Relaxed point defects in Ba3Sn2S7 (P21/c)

Each is one defect in a periodic cell, named by the atoms that it adds and removes. Nearby atoms may have rearranged, and its site needn't be the most stable one. Unless it was free, the lattice is the bulk crystal's, which may come from another functional.

S in place of one Ba atom (Ba23S57Sn16, charge -2), relaxed in r2SCAN+rVV10:
96
Lattice="11.0814 -6.7697 -0.0135 11.0814 6.7697 -0.0135 -3.52 0 18.4114" pbc="T T T"
Sn 3.37 -1.373 0.014
S 20.034 -0.827 0.015
Sn 19.082 1.338 -0.007
Sn 14.312 -1.329 0.076
S 9.059 -0.648 0.241
S 12.715 -2.838 1.084
S 5.412 -1.735 1.083
S 16.392 -1.516 1.138
S 12.824 3.895 1.114
Ba 15.635 1.769 1.945
Ba 4.422 2.017 1.931
Ba 10.843 1.497 1.955
S 7.725 2.359 2.129
S 7.728 -4.765 2.248
S 12.007 -5.506 2.996
Ba 7.897 -1.678 3.046
Ba 19.172 -1.23 2.994
Sn 12.755 -2.111 3.479
S 13.197 0.241 3.477
Sn 12.943 4.588 3.486
S 2.516 0.121 3.583
S 10.8 3.84 4.193
S 10.635 -2.778 4.316
S 14.62 -3.16 4.51
S 5.739 0.2 4.53
S 14.758 3.48 4.505
S 16.739 0.191 4.688
S 9.628 0.481 4.93
S 9.541 -6.317 5.294
Sn 7.51 1.429 5.47
S 7.18 3.764 5.528
S 7.132 -3.083 5.754
Sn 18.493 1.343 5.754
Ba 12.414 -4.933 5.966
Ba 12.564 1.844 6.098
S 1.562 -1.278 6.989
S 12.676 -1.187 7.039
Ba 15.841 -1.627 7.1
Ba 4.766 -1.472 7.102
Ba 9.558 -1.848 7.187
Ba 9.498 4.825 7.26
S 7.611 0.59 7.878
S 3.959 1.832 7.994
S 18.497 0.485 8.117
S 14.99 2.038 8.108
S 11.323 -4.073 8.959
S 11.351 2.674 9.005
Sn 6.018 1.968 9.096
Sn 5.973 -4.665 9.205
Sn 12.53 -2.035 9.243
Sn 12.547 4.737 9.22
S 7.261 -2.664 9.439
S 7.2 4.026 9.389
S 14.613 -1.911 10.296
S 3.51 -1.735 10.329
S -0.133 -0.584 10.415
S 10.985 -0.549 10.428
Ba 9.013 -4.889 11.162
Ba 2.698 1.539 11.172
Ba 13.751 1.558 11.202
Ba 9.016 1.884 11.189
S 5.897 1.19 11.342
S 16.928 1.288 11.426
Ba 6 4.905 12.239
Ba 6.007 -1.888 12.264
S 11.407 -3.703 12.695
S 11.402 3.077 12.716
Sn 0.037 -1.354 12.814
Sn 11.114 -1.368 12.804
S 9.031 -0.399 13.464
S 9.026 6.378 13.45
S 12.999 -0.254 13.683
S 1.891 -0.209 13.714
S 3.869 -3.601 13.849
S 3.913 3.148 13.874
S 7.833 -3.79 14.142
S 7.853 3.002 14.12
Sn 5.72 -4.729 14.807
S 16.561 -0.3 14.817
Sn 5.773 2.025 14.799
S 5.477 -0.314 14.876
Ba -0.2 1.537 15.38
Ba 10.953 1.491 15.38
S 10.981 -2.117 16.22
S 10.997 4.57 16.168
Ba 3.126 -1.88 16.419
Ba 14.181 -1.8 16.409
Ba 7.845 -1.507 16.465
Ba 7.859 5.332 16.472
S 5.881 -3.89 17.14
S 5.963 2.801 17.158
S 2.303 1.464 17.268
S 13.475 1.494 17.252
S 9.63 0.741 18.146
S -1.309 0.662 18.209
Sn 4.351 1.41 18.38

S in place of one Ba atom (Ba23S57Sn16, charge -4), relaxed in r2SCAN+rVV10:
96
Lattice="11.0814 -6.7697 -0.0135 11.0814 6.7697 -0.0135 -3.52 0 18.4114" pbc="T T T"
Sn 3.4 -1.315 0.019
Sn 14.294 -1.759 0.129
S 20.244 -0.659 0.124
S 9.063 -0.661 0.202
Sn 19.443 1.588 0.278
S 16.54 -1.478 1.016
S 5.462 -1.376 1.107
S 12.913 3.894 1.09
S 11.806 -3.126 1.221
Ba 10.903 1.486 1.84
S 9.966 -3.989 1.852
Ba 15.453 1.56 1.896
Ba 4.502 1.832 1.988
S 7.764 2.25 2.162
S 18.391 1.824 2.548
Ba 19.032 -1.371 2.923
Ba 7.937 -1.854 3.079
S 2.071 0.306 3.41
Sn 12.542 -2.224 3.466
S 13.059 0.106 3.481
Sn 12.899 4.771 3.451
S 10.814 3.767 4.122
S 14.481 -3.246 4.394
S 14.705 3.539 4.406
S 5.714 0.136 4.552
S 10.636 -2.893 4.708
S 16.587 0.123 4.749
S 9.629 0.429 4.945
S 20.638 0.324 5.125
Sn 18.506 1.334 5.442
Sn 7.505 1.357 5.451
S 7.12 3.685 5.527
S 7.164 -3.116 5.854
Ba 12.421 -5.035 6.016
Ba 12.595 1.863 6.028
S 1.53 -1.338 6.984
Ba 15.81 -1.693 7.121
Ba 4.74 -1.539 7.057
S 12.684 -1.097 7.185
Ba 9.469 4.774 7.18
Ba 9.562 -1.81 7.339
S 18.553 0.482 7.926
S 7.609 0.584 7.894
S 3.979 1.805 7.983
S 14.985 2.087 8.105
S 11.366 -4.078 8.981
S 11.375 2.644 8.999
Sn 6.035 -4.745 9.088
Sn 6.036 1.978 9.094
Sn 12.54 4.721 9.232
Sn 12.504 -2.001 9.371
S 7.222 4.03 9.387
S 7.268 -2.717 9.466
S 14.659 -1.996 10.301
S 3.526 -1.673 10.279
S -0.14 -0.635 10.448
S 11.027 -0.586 10.659
Ba 9.032 -4.913 11.152
Ba 2.716 1.546 11.181
Ba 13.773 1.522 11.171
Ba 9.078 1.883 11.249
S 16.962 1.181 11.309
S 5.916 1.227 11.351
Ba 6.001 -1.847 12.24
Ba 6.006 4.877 12.252
S 11.442 -3.714 12.626
S 11.451 3.043 12.793
Sn 0.099 -1.384 12.862
Sn 11.212 -1.428 13.192
S 9.098 6.376 13.478
S 9.145 -0.27 13.58
S 1.975 -0.231 13.704
S 13.194 -0.227 13.712
S 3.894 -3.608 13.756
S 3.918 3.171 13.918
S 7.891 -3.744 13.955
S 7.854 3.034 14.136
Sn 5.79 -4.708 14.675
S 16.679 -0.283 14.791
Sn 5.786 2.059 14.839
S 5.556 -0.289 14.892
Ba -0.105 1.579 15.335
Ba 11.229 1.479 15.573
S 11.165 -2.089 15.971
S 11.089 4.597 16.188
Ba 3.237 -1.895 16.436
Ba 7.99 -1.491 16.422
Ba 14.328 -1.652 16.516
Ba 7.915 5.342 16.485
S 5.997 -3.813 16.909
S 2.329 1.614 17.243
S 5.948 2.855 17.202
S 13.765 1.754 17.482
S 9.717 0.553 18.138
S -1.316 0.712 18.156
Sn 4.344 1.38 18.378

S in place of one Ba atom (Ba23S57Sn16, charge +1, atomic moments summing to 0.6 μB), loosely relaxed in r2SCAN+rVV10:
96
Lattice="11.0814 -6.7697 -0.0135 11.0814 6.7697 -0.0135 -3.52 0 18.4114" pbc="T T T"
Sn 14.315 -1.418 0.023
S 20.168 -0.644 0.107
S 9.247 -0.752 0.294
S 5.438 -0.831 0.748
S 16.41 -1.608 1.089
S 12.759 -2.841 1.287
S 13.146 3.842 1.33
Ba 10.836 -5.291 2.012
Ba 10.915 1.542 2.033
S 7.68 -4.534 2.075
Ba 15.586 1.597 2.065
Ba 4.448 2.023 2.151
S 7.702 2.073 2.152
Ba 18.961 -1.539 2.981
Ba 7.91 -1.499 3.108
S 2.164 0.336 3.579
S 13.192 0.31 3.624
Sn 12.841 -2.015 3.654
Sn 13.018 4.77 3.672
S 10.868 3.849 4.2
S 10.739 -2.975 4.271
S 14.864 3.594 4.543
S 14.674 -3.141 4.622
S 5.701 0.198 4.637
S 16.83 0.157 4.639
S 9.643 -6.361 4.936
S 9.655 0.468 4.99
Sn 7.518 1.371 5.591
Sn 18.628 1.36 5.588
S 7.196 3.702 5.608
S 7.224 -3.081 5.675
Ba 12.543 -4.89 6.204
Ba 12.623 1.92 6.196
S 1.647 -1.238 7.009
S 12.702 -1.2 6.993
Ba 4.867 -1.517 7.207
Ba 15.919 -1.52 7.194
Ba 9.589 4.863 7.191
Ba 9.573 -1.863 7.258
S 18.73 0.544 7.946
S 7.605 0.544 7.963
S 4.014 1.968 8.051
S 15.11 1.992 8.074
Sn 6.113 -4.737 9.149
S 11.393 -4.023 9.108
Sn 6.089 2.057 9.117
S 11.426 2.744 9.061
Sn 12.542 -1.931 9.237
Sn 1.531 -1.965 9.274
S 7.302 -2.691 9.436
S 7.313 4.086 9.356
S 14.589 -1.761 10.341
S 10.9 -0.498 10.321
S 3.558 -1.599 10.371
S -0.072 -0.496 10.401
Ba 13.793 1.486 11.157
Ba 2.729 1.638 11.151
Ba 9.098 1.959 11.24
Ba 9.054 -4.829 11.286
S 17.012 1.144 11.32
S 5.942 1.35 11.386
Ba 6.081 -1.749 12.228
Ba 6.028 4.804 12.177
Sn 11.021 -1.45 12.736
Sn -0.132 -1.379 12.737
S 11.507 3.118 12.833
S 11.431 -3.952 13.116
S 8.822 6.232 13.208
S 8.931 -0.407 13.41
S 3.859 -3.552 13.636
S 12.803 -0.18 13.668
S 1.724 -0.123 13.826
S 3.853 3.159 13.826
S 7.783 -3.79 14.054
S 7.795 2.957 14.287
Sn 5.679 -4.732 14.572
S 16.383 -0.281 14.677
S 0.694 1.378 14.766
Sn 5.667 2.014 14.8
S 5.332 -0.318 14.957
Ba 10.682 1.426 15.371
Ba 7.878 5.69 16.142
Ba 3.041 -2.171 16.24
S 10.922 -2.22 16.229
Ba 14.043 -1.7 16.227
S 10.91 4.509 16.224
Ba 7.839 -1.598 16.347
S 5.78 -3.935 16.986
S 5.518 2.947 17.136
S 13.277 1.496 17.266
S 2.147 0.627 17.636
S -1.478 0.798 18.203
S 9.614 0.653 18.269
Sn 15.403 1.368 18.262
Sn -0.424 -1.27 18.352
Sn 4.449 1.202 18.383

S in place of one Ba atom (Ba23S57Sn16, charge +3, atomic moments summing to 0.7 μB), loosely relaxed in r2SCAN+rVV10:
96
Lattice="11.0814 -6.7697 -0.0135 11.0814 6.7697 -0.0135 -3.52 0 18.4114" pbc="T T T"
Sn 14.346 -1.481 0.036
S 20.152 -0.709 0.131
S 9.197 -0.792 0.241
S 5.432 -0.742 0.748
S 16.44 -1.641 1.089
S 12.792 -2.881 1.296
S 13.192 3.83 1.27
Ba 10.867 -5.329 2.01
Ba 10.934 1.513 2.017
S 7.721 -4.565 2.103
Ba 15.624 1.572 2.102
Ba 4.506 2.037 2.242
S 7.752 2.074 2.164
Ba 18.994 -1.553 3.011
Ba 7.939 -1.519 3.099
S 2.201 0.31 3.557
S 13.209 0.3 3.632
Sn 13.028 4.747 3.627
Sn 12.841 -2.02 3.661
S 10.865 3.855 4.147
S 10.748 -3.001 4.259
S 14.838 3.563 4.549
S 5.737 0.157 4.645
S 14.651 -3.138 4.678
S 16.844 0.116 4.655
S 9.658 -6.37 4.965
S 9.683 0.443 4.973
S 7.176 -3.111 5.635
Sn 7.551 1.344 5.589
Sn 18.632 1.34 5.588
S 7.164 3.665 5.605
Ba 12.537 -4.942 6.193
Ba 12.555 1.928 6.182
S 1.605 -1.28 7.056
S 12.632 -1.155 7.081
Ba 9.54 -1.936 7.199
Ba 4.84 -1.53 7.19
Ba 15.885 -1.527 7.209
Ba 9.55 4.83 7.18
S 18.712 0.539 7.967
S 7.697 0.554 7.973
S 4.07 1.904 8.022
S 15.031 1.94 8.055
Sn 6.033 -4.748 9.095
S 11.382 -4.065 9.091
Sn 6.142 2.032 9.104
S 11.377 2.696 9.107
Sn 12.505 -1.969 9.286
Sn 12.578 4.745 9.295
S 7.245 -2.711 9.377
S 7.308 4.091 9.386
S 14.554 -1.811 10.375
S 3.535 -1.714 10.404
S -0.011 -0.462 10.485
S 10.833 -0.681 10.565
Ba 2.825 1.548 11.019
Ba 8.934 -4.945 11.096
Ba 13.809 1.521 11.162
S 16.959 1.152 11.294
Ba 9.095 1.993 11.27
S 5.975 1.296 11.375
Ba 6.074 -1.817 12.196
Ba 5.968 4.806 12.179
S 11.423 -3.788 12.72
Sn -0.17 -1.313 12.806
S 11.559 3.223 12.891
Sn 11.036 -1.271 12.962
S 8.777 6.29 13.304
S 8.941 -0.36 13.552
S 3.88 -3.59 13.734
S 12.914 -0.16 13.771
S 3.783 3.119 13.849
S 1.503 0.266 13.9
S 7.821 -3.793 13.995
S 7.771 2.945 14.237
S 0.217 1.762 14.407
Sn 5.74 -4.76 14.616
S 16.425 -0.308 14.708
Sn 5.64 1.975 14.763
S 5.327 -0.36 14.889
Ba 10.74 1.558 15.474
S 10.978 -2.265 16.205
S 10.997 4.593 16.196
Ba 7.82 5.522 16.247
Ba 14.141 -1.711 16.346
Ba 3.162 -2.168 16.384
Ba 7.844 -1.616 16.377
S 5.885 -4.006 17.03
S 5.583 2.903 17.102
S 13.328 1.496 17.295
S 2.167 0.695 17.642
S -1.526 0.803 18.116
S 9.632 0.578 18.25
Sn -0.408 -1.218 18.336
Sn 15.449 1.339 18.297
Sn 4.471 1.217 18.397

S in place of one Ba atom (Ba23S57Sn16, charge -1, atomic moments summing to 0.6 μB), loosely relaxed in r2SCAN+rVV10:
96
Lattice="11.0814 -6.7697 -0.0135 11.0814 6.7697 -0.0135 -3.52 0 18.4114" pbc="T T T"
Sn 3.319 -1.355 0.036
S 20.03 -0.816 -0.014
Sn 19.11 1.365 -0.019
Sn 14.319 -1.396 0.126
S 9.028 -0.666 0.199
S 12.707 -2.873 1.172
S 5.361 -1.531 1.16
S 16.407 -1.528 1.189
S 12.835 3.87 1.169
Ba 10.861 1.439 1.953
Ba 15.693 1.759 1.981
Ba 4.549 1.966 1.982
S 7.759 2.319 2.137
S 7.801 -4.737 2.245
S 11.417 -6.026 2.42
Ba 7.901 -1.654 3.038
Ba 19.239 -1.266 2.976
S 2.016 0.258 3.449
Sn 12.768 -2.072 3.533
S 13.229 0.264 3.523
Sn 12.914 4.565 3.537
S 10.787 3.763 4.227
S 10.684 -2.87 4.344
S 14.603 -3.225 4.51
S 14.775 3.553 4.542
S 5.659 0.188 4.568
S 16.851 0.192 4.651
S 9.577 0.449 4.931
S 9.668 -6.302 5.239
Sn 7.463 1.423 5.477
S 7.171 3.76 5.525
S 7.16 -3.066 5.715
Sn 18.604 1.376 5.688
Ba 12.456 -4.83 6.136
Ba 12.572 1.834 6.133
S 1.59 -1.221 6.992
S 12.68 -1.216 7.042
Ba 15.869 -1.539 7.121
Ba 9.549 -1.834 7.209
Ba 4.808 -1.504 7.179
Ba 9.511 4.828 7.238
S 7.583 0.596 7.878
S 3.946 1.869 8.048
S 18.632 0.525 8.06
S 15.039 1.872 8.052
S 11.341 -4.049 9.011
S 11.356 2.699 8.981
Sn 6.028 2.011 9.102
Sn 6.009 -4.719 9.171
Sn 12.559 4.756 9.215
Sn 12.537 -2 9.275
S 7.229 -2.677 9.399
S 7.211 4.067 9.375
S 3.54 -1.854 10.311
S 14.615 -1.839 10.324
S -0.091 -0.559 10.411
S 10.963 -0.541 10.441
Ba 9.03 -4.881 11.163
Ba 13.778 1.542 11.201
Ba 2.72 1.56 11.227
Ba 9.035 1.906 11.19
S 5.917 1.206 11.337
S 16.964 1.265 11.394
Ba 6.031 -1.881 12.247
Ba 6.037 4.906 12.237
S 11.41 -3.694 12.718
S 11.422 3.072 12.726
Sn 0.043 -1.363 12.799
Sn 11.106 -1.359 12.824
S 9.021 6.358 13.42
S 9.028 -0.381 13.478
S 1.873 -0.207 13.731
S 12.982 -0.238 13.711
S 3.882 -3.582 13.841
S 3.934 3.18 13.869
S 7.852 -3.791 14.115
S 7.867 2.995 14.12
Sn 5.73 -4.719 14.783
S 5.461 -0.312 14.848
S 16.534 -0.287 14.795
Sn 5.781 2.024 14.784
Ba -0.246 1.535 15.374
Ba 10.961 1.503 15.405
S 10.983 4.612 16.197
S 10.977 -2.15 16.263
Ba 3.126 -1.864 16.419
Ba 14.17 -1.801 16.415
Ba 7.855 -1.476 16.43
Ba 7.823 5.33 16.428
S 5.926 -3.89 17.113
S 5.985 2.784 17.155
S 2.29 1.553 17.252
S 13.476 1.569 17.308
S 9.667 0.693 18.19
S -1.386 0.69 18.273
Sn 4.347 1.411 18.355

S in place of one Ba atom (Ba23S57Sn16, charge -3, atomic moments summing to 0.7 μB), relaxed in r2SCAN+rVV10:
96
Lattice="11.0814 -6.7697 -0.0135 11.0814 6.7697 -0.0135 -3.52 0 18.4114" pbc="T T T"
Sn 3.383 -1.305 0.035
S 20.191 -0.699 0.088
Sn 14.26 -1.661 0.176
S 9.037 -0.66 0.172
Sn 19.43 1.56 0.184
S 16.451 -1.561 1.132
S 5.468 -1.393 1.093
S 12.93 3.872 1.103
S 11.83 -2.834 1.234
S 10.083 -4.023 1.767
Ba 10.886 1.468 1.89
Ba 15.528 1.629 1.929
Ba 4.542 1.797 2.034
S 7.779 2.264 2.158
S 18.541 1.83 2.469
Ba 8.005 -1.861 3.045
Ba 19.109 -1.357 2.954
S 2.08 0.299 3.417
S 13.121 0.162 3.531
Sn 12.918 4.764 3.459
Sn 12.574 -2.151 3.57
S 10.826 3.778 4.135
S 14.501 -3.244 4.418
S 14.726 3.547 4.43
S 5.754 0.097 4.548
S 10.651 -2.918 4.713
S 16.69 0.147 4.732
S 9.653 0.431 4.951
S 9.589 -6.437 5.189
Sn 7.52 1.352 5.447
S 7.136 3.681 5.521
Sn 18.553 1.317 5.599
S 7.187 -3.119 5.822
Ba 12.452 -5.056 6.029
Ba 12.596 1.9 6.057
S 1.548 -1.359 6.985
Ba 15.835 -1.668 7.098
Ba 4.762 -1.546 7.067
S 12.704 -1.101 7.13
Ba 9.491 4.749 7.195
Ba 9.566 -1.809 7.333
S 7.616 0.585 7.891
S 18.577 0.47 8.012
S 3.978 1.843 7.989
S 15.008 2.043 8.099
S 11.383 -4.087 8.985
S 11.384 2.638 9.014
Sn 6.028 -4.738 9.135
Sn 6.041 1.984 9.086
Sn 12.55 4.717 9.238
Sn 12.552 -2.027 9.295
S 7.231 4.032 9.375
S 7.273 -2.715 9.458
S 14.652 -1.924 10.316
S 3.539 -1.674 10.267
S -0.138 -0.639 10.441
S 11.007 -0.569 10.511
Ba 9.035 -4.928 11.152
Ba 13.78 1.503 11.177
Ba 2.72 1.553 11.197
Ba 9.062 1.901 11.232
S 5.918 1.236 11.343
S 16.964 1.175 11.342
Ba 5.992 -1.844 12.224
Ba 6.043 4.859 12.244
S 11.425 -3.711 12.677
S 11.444 3.033 12.785
Sn 0.081 -1.394 12.853
Sn 11.162 -1.383 12.913
S 9.12 -0.315 13.531
S 9.072 6.357 13.46
S 3.866 -3.614 13.725
S 13.081 -0.27 13.723
S 1.941 -0.222 13.705
S 3.926 3.19 13.906
S 7.863 -3.757 13.952
S 7.871 2.995 14.143
Sn 5.755 -4.735 14.631
S 16.615 -0.305 14.774
Sn 5.778 2.057 14.832
S 5.495 -0.285 14.852
Ba -0.154 1.541 15.364
Ba 11.152 1.481 15.547
S 11.062 -2.154 16.198
S 11.049 4.616 16.195
Ba 3.192 -1.912 16.413
Ba 7.915 -1.464 16.382
Ba 14.266 -1.706 16.524
Ba 7.881 5.341 16.474
S 5.953 -3.812 16.865
S 5.964 2.829 17.195
S 2.309 1.69 17.263
S 13.712 1.674 17.442
S 9.686 0.554 18.199
S -1.343 0.719 18.188
Sn 4.333 1.388 18.369

S in place of one Sn atom (Ba24S57Sn15, charge +2), loosely relaxed in r2SCAN+rVV10:
96
Lattice="11.0814 -6.7697 -0.0135 11.0814 6.7697 -0.0135 -3.52 0 18.4114" pbc="T T T"
Sn 3.189 -1.365 0.054
Sn 14.434 -1.314 0.082
S 9.077 -0.695 0.197
S 20.107 -0.684 0.159
S 5.238 -1.605 1.16
S 16.456 -1.583 1.176
S 12.616 4.016 1.18
S 12.921 -2.892 1.428
Ba 10.869 -5.423 1.931
Ba 4.557 1.745 1.924
Ba 10.812 1.465 2.017
Ba 15.705 1.842 1.959
S 7.791 -4.541 2.152
S 7.721 2.123 2.164
Ba 18.976 -1.513 3.035
Ba 7.72 -1.412 2.983
S 12.96 -2.173 3.44
S 13.187 -0.212 3.51
S 2.178 0.262 3.582
Sn 12.842 4.709 3.587
S 11.176 -2.856 4.058
S 10.734 3.778 4.248
S 14.495 -3.05 4.329
S 14.578 3.362 4.467
S 16.821 0.228 4.639
S 5.617 0.28 4.655
S 9.695 -6.235 4.952
S 9.593 0.381 4.973
S 7.35 -3.01 5.61
Sn 7.483 1.383 5.606
Sn 18.632 1.41 5.587
S 7.106 3.715 5.625
Ba 12.572 -4.965 6.22
Ba 12.485 1.776 6.213
S 1.62 -1.281 6.979
S 12.719 -1.307 7.007
Ba 4.826 -1.62 7.122
Ba 9.547 4.892 7.21
Ba 15.955 -1.408 7.319
Ba 9.555 -1.813 7.4
S 7.561 0.577 7.968
S 18.756 0.621 7.96
S 15.104 1.829 8.003
S 3.993 2.083 8.007
S 11.364 -4.068 9.018
S 11.341 2.692 8.978
Sn 6.038 2.095 9.133
Sn 6.053 -4.731 9.163
Sn 12.567 4.731 9.225
Sn 12.588 -2.028 9.274
S 7.211 -2.662 9.394
S 7.279 4.12 9.389
S 3.575 -1.882 10.259
S 14.613 -1.773 10.395
S -0.074 -0.553 10.387
S 10.97 -0.563 10.404
Ba 9.059 -4.863 11.186
Ba 13.811 1.523 11.239
Ba 2.72 1.566 11.226
Ba 9.05 1.906 11.18
S 17.014 1.229 11.368
S 5.909 1.276 11.355
Ba 6.023 -1.843 12.248
Ba 6.077 4.892 12.248
S 11.439 3.069 12.727
S 11.44 -3.682 12.75
Sn 0.036 -1.368 12.76
Sn 11.095 -1.354 12.792
S 8.997 -0.406 13.446
S 9.01 6.34 13.395
S 1.88 -0.234 13.702
S 12.894 -0.193 13.776
S 3.915 -3.585 13.866
S 3.919 3.189 13.867
S 7.871 -3.791 14.143
S 7.868 2.961 14.17
Sn 5.764 -4.732 14.775
S 16.484 -0.289 14.818
Sn 5.751 2.037 14.797
S 5.395 -0.289 14.864
Ba -0.248 1.464 15.328
Ba 10.789 1.563 15.359
S 10.914 4.666 16.208
S 10.891 -2.218 16.323
Ba 3.046 -1.843 16.37
Ba 14.153 -1.836 16.351
Ba 7.801 -1.442 16.358
Ba 7.786 5.321 16.371
S 5.931 -3.934 17.16
S 5.909 2.837 17.18
S 2.269 1.465 17.277
S 13.338 1.505 17.277
S -1.436 0.752 18.216
S 9.656 0.685 18.334
Sn 4.359 1.355 18.315
Sn 15.435 1.395 18.311

S in place of one Sn atom (Ba24S57Sn15, charge +1, atomic moments summing to 0.7 μB), loosely relaxed in r2SCAN+rVV10:
96
Lattice="11.0814 -6.7697 -0.0135 11.0814 6.7697 -0.0135 -3.52 0 18.4114" pbc="T T T"
Sn 3.22 -1.457 0.037
Sn 14.401 -1.441 0.005
S 9.096 -0.697 0.222
S 20.167 -0.649 0.173
S 12.845 -3.063 0.886
S 5.259 -1.732 1.136
S 16.433 -1.672 1.141
S 12.629 3.934 1.17
Ba 10.891 -5.292 1.935
Ba 4.483 1.809 1.912
Ba 15.651 1.755 1.967
Ba 10.847 1.385 2.06
S 7.768 -4.549 2.17
S 7.708 2.1 2.19
Ba 18.984 -1.533 3.004
Ba 7.696 -1.409 2.995
S 12.974 -2.036 3.501
S 2.148 0.249 3.558
Sn 12.833 4.693 3.552
S 13.228 -0.038 3.733
S 11.162 -2.746 4.109
S 10.727 3.773 4.244
S 14.496 -2.988 4.392
S 14.581 3.384 4.475
S 16.848 0.212 4.631
S 5.564 0.285 4.653
S 9.708 -6.247 4.94
S 9.549 0.408 5.012
S 7.337 -3.019 5.62
Sn 7.429 1.39 5.607
Sn 18.653 1.404 5.57
S 7.101 3.727 5.634
Ba 12.581 -4.917 6.168
Ba 12.466 1.838 6.244
S 1.614 -1.249 6.995
S 12.706 -1.243 7.043
Ba 4.815 -1.653 7.101
Ba 9.549 4.896 7.197
Ba 15.924 -1.404 7.279
Ba 9.561 -1.81 7.373
S 7.483 0.542 7.96
S 18.769 0.615 7.954
S 15.124 1.857 7.979
S 3.955 2.148 8.065
S 11.378 -4.065 9.013
S 11.342 2.728 9.033
Sn 6.03 2.104 9.14
Sn 6.07 -4.736 9.153
Sn 12.566 4.777 9.242
Sn 12.581 -2.013 9.284
S 7.23 -2.673 9.417
S 7.293 4.116 9.404
S 3.59 -1.859 10.255
S 14.604 -1.706 10.404
S 10.933 -0.563 10.391
S -0.055 -0.526 10.443
Ba 9.062 -4.863 11.195
Ba 2.711 1.571 11.235
Ba 13.809 1.559 11.201
Ba 9.045 1.922 11.216
S 17.015 1.207 11.352
S 5.897 1.297 11.371
Ba 6.032 -1.817 12.269
Ba 6.055 4.871 12.26
S 11.443 -3.664 12.722
Sn 0.05 -1.363 12.818
Sn 11.099 -1.334 12.782
S 11.442 3.074 12.768
S 8.992 -0.408 13.44
S 9.028 6.36 13.436
S 1.895 -0.211 13.737
S 12.935 -0.173 13.699
S 3.911 -3.587 13.834
S 3.898 3.164 13.88
S 7.869 -3.79 14.137
S 7.855 2.952 14.18
Sn 5.756 -4.728 14.757
S 16.525 -0.29 14.823
Sn 5.74 2.029 14.823
S 5.45 -0.304 14.922
Ba -0.219 1.544 15.35
Ba 10.807 1.479 15.382
S 11.025 -2.072 16.125
S 10.938 4.565 16.19
Ba 3.057 -1.866 16.372
Ba 14.193 -1.796 16.353
Ba 7.856 -1.523 16.434
Ba 7.822 5.291 16.384
S 5.853 -3.908 17.129
S 5.843 2.869 17.188
S 2.259 1.363 17.302
S 13.35 1.431 17.272
S -1.425 0.638 18.194
S 9.686 0.63 18.345
Sn 4.353 1.337 18.348
Sn 15.431 1.39 18.336

Ba in place of one S atom (Ba25S55Sn16, charge +2), loosely relaxed in r2SCAN+rVV10:
96
Lattice="11.0814 -6.7697 -0.0135 11.0814 6.7697 -0.0135 -3.52 0 18.4114" pbc="T T T"
S 20.139 -0.719 0.128
Sn 14.224 -1.368 0.207
S 9.01 -0.662 0.227
S 5.31 -1.344 0.991
S 12.44 -2.78 1.095
Ba 4.314 1.783 1.22
S 12.818 3.936 1.325
S 16.056 -1.816 1.661
Ba 10.784 -5.278 1.936
Ba 10.802 1.524 1.976
S 7.516 2.203 2.109
S 7.606 -4.765 2.208
Ba 15.462 1.686 2.16
Ba 7.766 -1.605 3.017
Ba 19.019 -1.453 2.952
S 13.045 0.188 3.516
S 2.278 0.542 3.532
Sn 12.76 -2.228 3.633
Sn 13.013 4.917 3.633
S 10.497 -2.979 4.215
S 10.888 3.957 4.235
S 14.845 3.74 4.54
Ba 4.658 3.168 4.631
S 5.805 0.32 4.696
S 16.722 0.027 4.818
S 9.769 0.428 4.911
S 9.562 -6.386 4.975
Sn 18.549 1.339 5.626
Sn 7.739 1.366 5.62
S 7.121 -3.107 5.697
S 7.37 3.731 5.685
Ba 12.196 -4.917 6.144
Ba 12.697 1.871 6.06
S 12.918 -1.355 6.932
S 1.683 -1.122 7.052
Ba 9.593 -1.869 7.171
Ba 4.859 -1.461 7.21
Ba 9.675 4.944 7.289
S 4.118 2.344 7.706
Ba 16.094 -1.076 7.798
S 7.68 0.611 7.977
S 18.829 0.717 8.041
S 15.128 2.043 8.096
S 11.473 2.694 8.949
S 11.376 -4.081 9.017
Sn 6.082 2.15 9.022
Sn 6.131 -4.55 9.17
Sn 12.625 -2.056 9.2
Sn 1.541 -2.005 9.272
S 7.341 -2.539 9.445
S 7.361 4.136 9.409
S 3.601 -1.679 10.311
S 11.024 -0.566 10.309
S -0.134 -0.602 10.382
S 14.566 -1.866 10.491
Ba 9.063 1.836 11.129
Ba 9.077 -4.865 11.2
S 5.868 1.28 11.208
Ba 2.697 1.537 11.235
Ba 13.808 1.547 11.239
S 17.024 1.248 11.313
Ba 6.058 -1.86 12.282
Ba 6.109 4.877 12.263
S 11.454 -3.7 12.736
Sn 11.119 -1.372 12.704
S 11.406 3.033 12.716
Sn -0.011 -1.412 12.762
S 9.008 -0.485 13.381
S 8.971 6.32 13.385
S 1.79 -0.206 13.696
S 12.932 -0.244 13.701
S 3.853 -3.591 13.83
S 3.98 3.137 13.811
S 7.89 2.893 14.104
S 7.794 -3.838 14.228
Sn 5.658 -4.751 14.811
S 16.454 -0.315 14.814
Sn 5.79 1.993 14.795
S 5.481 -0.334 14.874
Ba 10.809 1.416 15.336
Ba -0.367 1.504 15.288
S 10.927 4.488 16.142
Ba 14.137 -1.923 16.279
Ba 3.038 -1.74 16.286
Ba 7.779 5.231 16.305
S 10.976 -2.248 16.421
Ba 7.799 -1.567 16.499
S 2.385 1.529 16.961
S 5.582 -3.891 17.176
S 5.932 2.808 17.175
S 13.106 1.018 17.498
S -1.587 0.535 18.083
S 9.604 0.712 18.239
Sn 15.276 1.253 18.337
Sn 4.313 1.369 18.303
Sn -0.309 -1.511 18.375
